Relaxed point defects in TaNbO5 (Pnma)

Each is one defect in a periodic cell, named by the atoms that it adds and removes. Nearby atoms may have rearranged, and its site needn't be the most stable one. Unless it was free, the lattice is the bulk crystal's, which may come from another functional.

One O vacancy (Nb16O79Ta16, charge +2), loosely relaxed in r2SCAN:
111
Lattice="0 11.4142 7.1369 0 11.4142 -7.1369 -12.2861 0 7.1369" pbc="T T T"
O -0.985 10.064 -4.948
O -3.829 10.056 -3.797
Ta -2.015 10.056 -3.423
Ta -1.913 15.667 -3.295
O -1.636 8.474 -2.537
O -1.357 5.744 -2.405
O -1.583 14.126 -2.359
O -1.487 11.431 -2.334
O -1.448 17.109 -2.262
O -5.262 7.339 -1.387
O -5.122 12.841 -1.358
Nb -0.793 7.302 -1.21
O -7.572 11.503 -1.191
Nb -0.685 12.83 -1.063
Nb -0.638 18.571 -1.058
O -2.491 7.128 -0.21
Ta -8.043 10.018 -0.235
O -2.401 18.782 -0.167
O -0.206 8.696 -0.069
O -0.013 14.344 -0.1
O -0.028 5.875 0.019
O -2.349 12.75 -0.021
Ta -4.223 18.703 0.113
Ta -4.297 7.255 0.202
O -9.848 10.1 0.173
O -12.172 11.57 0.209
O -0.018 17.244 0.166
Ta -4.193 12.895 0.255
O -4.628 3.026 1.048
O -4.769 5.767 1.148
Nb -11.57 9.984 1.119
O -4.555 14.48 1.099
O -4.591 8.759 1.227
O -4.514 17.219 1.181
O -7.073 9.968 1.338
O -4.73 11.523 1.344
O -7.014 15.801 1.328
O -10.931 8.395 2.229
O -1.084 10.135 2.201
O -1.006 15.603 2.171
O -0.865 4.212 2.307
Nb -5.452 4.289 2.402
Nb -5.317 15.909 2.381
O -10.759 16.793 2.534
Nb -5.477 10.038 2.553
O -10.59 10.993 2.729
O -3.71 4.35 3.36
Ta -10.42 7.052 3.354
O -8.626 13.166 3.439
O -6.018 14.327 3.442
Ta -10.437 18.426 3.356
O -6.278 20.035 3.387
O -6.086 2.865 3.52
O -6.222 5.685 3.499
O -3.705 15.727 3.5
O -6.083 17.209 3.522
O -6.162 8.569 3.574
O -3.79 10.085 3.61
O -6.381 11.392 3.637
O -8.607 18.603 3.588
O -8.593 7.182 3.652
Ta -1.868 15.662 3.803
Ta -1.936 9.989 3.854
Ta -9.895 11.992 4.089
Nb -6.823 13.071 4.436
Nb -6.85 7.091 4.59
O -1.43 8.41 4.619
Nb -6.878 18.642 4.581
Nb -6.791 1.484 4.665
O -1.42 14.175 4.764
O -1.358 11.364 4.913
O -11.292 12.876 4.884
O -11.336 7.277 4.956
O -11.247 18.449 5.012
O -8.685 11.224 5.403
O -5.159 7.069 5.678
O -5.381 12.778 5.772
O -7.606 17.115 5.79
O -7.7 5.779 5.925
O -7.781 14.07 5.903
O -7.727 19.917 5.899
O -7.581 2.823 5.974
O -7.606 8.468 5.977
Nb -0.614 12.848 6.123
Ta -8.256 9.939 6.791
Ta -8.087 15.673 6.817
Ta -8.059 4.302 6.942
O -2.433 12.863 6.919
O -12.266 20.132 7.024
O -12.101 11.451 7.138
O -12.27 2.904 7.221
Ta -4.254 12.899 7.268
O -9.883 15.799 7.256
O -9.876 4.232 7.392
O -9.908 9.572 7.459
Nb -11.693 4.485 8.12
O -4.801 8.778 8.132
O -7.125 10.377 8.2
Nb -11.616 15.682 8.234
Nb -11.706 9.968 8.311
O -4.623 11.488 8.343
O -7.106 15.658 8.38
O -10.849 14.172 9.397
O -11.153 8.392 9.523
Nb -5.576 10.099 9.503
O -10.736 11.189 9.607
O -10.832 16.853 9.717
Ta -10.357 12.781 10.479
O -6.225 11.449 10.663
O -8.549 12.914 10.851
O -11.29 12.855 12.081

One O vacancy (Nb16O79Ta16), loosely relaxed in r2SCAN:
111
Lattice="0 11.4142 7.1369 0 11.4142 -7.1369 -12.2861 0 7.1369" pbc="T T T"
O -0.02 11.429 -7.09
O -1.071 9.848 -5.011
O -3.733 10.098 -3.634
Ta -1.896 9.968 -3.365
O -1.408 5.76 -2.473
O -1.255 11.465 -2.544
O -1.259 14.216 -2.541
O -1.487 8.473 -2.38
O -1.484 17.206 -2.378
O -5.198 7.191 -1.291
O -5.239 12.841 -1.306
O -7.675 11.472 -1.221
Nb -0.527 12.841 -1.18
Nb -0.658 7.101 -1.11
Nb -0.658 18.582 -1.11
O -2.39 12.833 -0.366
Ta -8.07 9.983 -0.239
O -2.386 7.067 -0.139
O -2.386 18.607 -0.14
O -0.021 2.84 0.047
O -0.024 8.552 -0.008
O -0.02 17.133 -0.004
Ta -4.167 12.839 0.201
Ta -4.195 7.143 0.268
O -9.862 10.078 0.254
Ta -4.195 18.538 0.268
O -4.717 2.919 1.118
Nb -11.635 9.993 1.13
O -4.615 5.638 1.225
O -4.554 11.357 1.219
O -4.549 14.325 1.219
O -4.615 20.046 1.222
O -4.546 8.628 1.282
O -7.009 9.937 1.278
O -7.007 15.744 1.276
O -4.546 17.055 1.284
O -7.123 4.35 1.422
O -1.07 4.419 2.128
O -1.055 10.07 2.091
O -1.054 15.61 2.091
O -10.821 8.617 2.401
Nb -5.435 4.262 2.495
Nb -5.441 10.028 2.51
Nb -5.439 15.652 2.51
Nb -5.435 21.419 2.494
O -11.075 11.336 2.596
O -11.077 14.338 2.593
Ta -10.348 7.122 3.344
Ta -10.347 18.557 3.344
O -3.733 4.169 3.504
O -6.312 11.435 3.498
O -6.31 14.246 3.499
O -6.149 2.84 3.561
O -6.077 5.702 3.599
O -8.51 7.136 3.607
O -6.107 8.579 3.593
O -3.755 10.084 3.566
Ta -10.674 12.839 3.554
O -3.754 15.596 3.567
O -6.107 17.101 3.592
O -8.51 18.548 3.608
O -6.077 19.979 3.599
Ta -1.905 10.017 3.746
Ta -1.904 15.663 3.746
Ta -1.897 4.299 3.772
O -8.867 12.842 4.004
Nb -6.853 1.425 4.639
Nb -6.803 7.128 4.641
Nb -6.802 18.551 4.641
O -1.41 8.504 4.662
O -1.387 11.472 4.716
Nb -6.966 12.84 4.654
O -1.388 14.207 4.714
O -11.248 7.153 4.956
O -11.247 18.529 4.956
O -5.232 12.839 5.68
O -5.198 7.075 5.846
O -7.676 2.791 5.918
O -7.734 5.771 5.885
O -7.733 19.907 5.888
O -7.604 8.47 5.96
O -7.585 11.457 6.021
O -7.586 14.219 6.026
O -7.603 17.207 5.957
Nb -0.663 12.841 6.07
Ta -8.07 4.283 6.898
O -2.46 12.839 6.924
Ta -8.037 9.945 6.953
O -12.076 11.423 6.982
O -12.081 14.261 6.982
Ta -8.037 15.735 6.953
O -12.234 5.682 7.098
O -12.236 20.002 7.095
O -9.856 9.916 7.294
Ta -4.287 12.841 7.274
O -9.855 15.769 7.295
O -9.861 4.193 7.392
Nb -11.621 9.974 8.201
Nb -11.621 15.708 8.201
Nb -11.635 4.275 8.267
O -4.718 11.351 8.257
O -7.124 9.921 8.559
O -10.818 5.643 9.544
O -10.869 8.633 9.538
O -10.877 11.346 9.536
O -10.877 14.331 9.532
O -10.866 17.042 9.544
Ta -10.399 12.84 10.485
O -6.148 11.426 10.698
O -8.565 12.841 10.76
O -11.264 12.842 12.123

One O vacancy (Nb16O79Ta16, charge +1, atomic moments summing to 0.6 μB), relaxed in r2SCAN:
111
Lattice="0 11.4142 7.1369 0 11.4142 -7.1369 -12.2861 0 7.1369" pbc="T T T"
O -0.022 11.427 -7.102
O -1.057 9.862 -5.023
O -3.689 10.143 -3.63
Ta -1.858 10.022 -3.381
Ta -1.858 15.66 -3.38
O -1.154 11.527 -2.555
O -1.155 14.154 -2.555
O -1.416 5.785 -2.492
O -1.466 8.524 -2.401
O -1.465 17.157 -2.4
O -5.223 7.188 -1.256
O -5.214 12.841 -1.322
O -7.639 11.48 -1.2
Nb -0.668 7.13 -1.143
Nb -0.722 12.84 -1.05
Nb -0.668 18.552 -1.142
O -2.387 7.097 -0.169
Ta -8.064 9.995 -0.224
O -2.409 12.835 -0.181
O -2.387 18.577 -0.167
O -0.024 2.843 0.034
O -0.017 8.564 -0.027
O -0.014 17.12 -0.025
O -9.865 10.091 0.218
Ta -4.261 12.84 0.248
Ta -4.19 7.149 0.282
Ta -4.19 18.532 0.282
O -4.693 2.918 1.129
Nb -11.633 9.969 1.072
O -4.652 11.359 1.225
O -4.649 14.323 1.226
O -4.577 5.646 1.257
O -4.546 8.636 1.29
O -7.041 9.911 1.314
O -7.04 15.769 1.313
O -4.548 17.046 1.292
O -4.577 20.038 1.254
O -7.086 4.343 1.406
O -1.056 4.407 2.115
O -1.06 10.063 2.089
O -1.06 15.616 2.088
O -10.809 8.633 2.384
Nb -5.417 4.263 2.501
Nb -5.468 9.984 2.544
O -11.025 11.351 2.544
O -11.026 14.325 2.54
Nb -5.467 15.696 2.545
Nb -5.417 21.417 2.5
Ta -10.347 7.134 3.327
O -3.69 4.123 3.507
O -6.308 11.424 3.52
Ta -10.629 12.84 3.494
O -6.307 14.258 3.522
O -6.133 0.009 3.567
O -6.133 2.843 3.567
O -6.059 5.69 3.623
O -8.512 7.116 3.606
O -6.117 8.558 3.621
O -3.758 10.086 3.554
O -3.757 15.595 3.554
O -6.117 17.122 3.621
O -8.511 18.568 3.607
O -6.059 19.991 3.623
Ta -1.909 10.008 3.743
Ta -1.908 15.673 3.742
O -8.842 12.841 3.919
Nb -6.855 1.425 4.627
O -1.419 8.481 4.646
Nb -6.822 7.099 4.67
O -1.387 11.465 4.71
Nb -6.93 12.84 4.658
O -1.389 14.215 4.709
Nb -6.821 18.581 4.67
O -11.252 7.172 4.935
O -11.251 18.51 4.935
O -5.23 12.838 5.693
O -7.642 2.782 5.939
O -7.744 5.763 5.9
O -5.223 7.079 5.881
O -7.745 19.915 5.904
O -7.63 8.474 5.955
O -7.619 11.466 6.009
O -7.619 14.209 6.014
O -7.628 17.202 5.952
Nb -0.667 12.841 6.052
Ta -8.064 4.27 6.912
O -2.451 12.838 6.924
Ta -8.038 9.953 6.952
O -12.14 11.433 6.998
O -12.142 14.25 6.997
Ta -8.037 15.726 6.952
O -12.235 5.697 7.07
O -12.238 19.987 7.068
O -9.858 9.948 7.305
Ta -4.273 12.841 7.287
O -9.858 15.739 7.304
O -9.865 4.181 7.356
Nb -11.633 4.299 8.209
Nb -11.619 9.967 8.209
Nb -11.619 15.715 8.208
O -4.693 11.351 8.268
O -7.087 9.927 8.543
O -10.806 5.629 9.525
O -10.882 8.625 9.527
O -10.888 11.35 9.534
O -10.887 14.328 9.53
O -10.881 17.052 9.531
Ta -10.346 7.132 10.465
Ta -10.399 12.84 10.483
O -8.559 12.841 10.759
O -11.26 12.842 12.119
